Relaxed structures: Pm-3m TiRe(100) on Im-3m W(100)

1 cell of TiRe(100) on 1 of W(100), with [001] along [001]; the film is strained by +2.0% and +2.0% in the plane and −2.2% along its normal. The learned potential PET-MAD placed the film on the substrate, for up to three pairs of terminations. DFT then relaxed up to 6 Å on each side of the interface, with the rest of the substrate held and the rest of the film rigid, and the same atoms of each slab alone.

The interface (4 Re, 4 Ti and 8 W atoms), relaxed in r2SCAN+rVV10:
16
Lattice="3.1589 0 0 0 3.1589 0 0 0 36" pbc="T T F"
W 1.586 1.579 6.507
W 0.002 0.001 7.902
W 1.58 1.579 9.553
W 0 0 11.097
W 1.58 1.58 12.675
W 0 0.001 14.264
W 1.58 1.58 15.824
W 0.001 0.001 17.452
Re 1.58 1.58 18.925
Ti 0.001 0.001 20.548
Re 1.581 1.579 22.002
Ti 0.002 3.158 23.549
Re 1.582 1.58 25.082
Ti 0.004 0.005 26.574
Re 1.582 1.58 28.211
Ti 0.004 0.001 29.53

The strained slab of Pm-3m TiRe(100) alone (4 Re and 4 Ti atoms), relaxed in r2SCAN+rVV10:
8
Lattice="3.1589 0 0 0 3.1589 0 0 0 24" pbc="T T F"
Re 1.583 1.573 6.813
Ti 0.004 3.152 8.147
Re 1.583 1.572 9.653
Ti 0.004 3.151 11.186
Re 1.584 1.573 12.702
Ti 0.007 3.156 14.194
Re 1.584 1.572 15.831
Ti 0.007 3.153 17.149
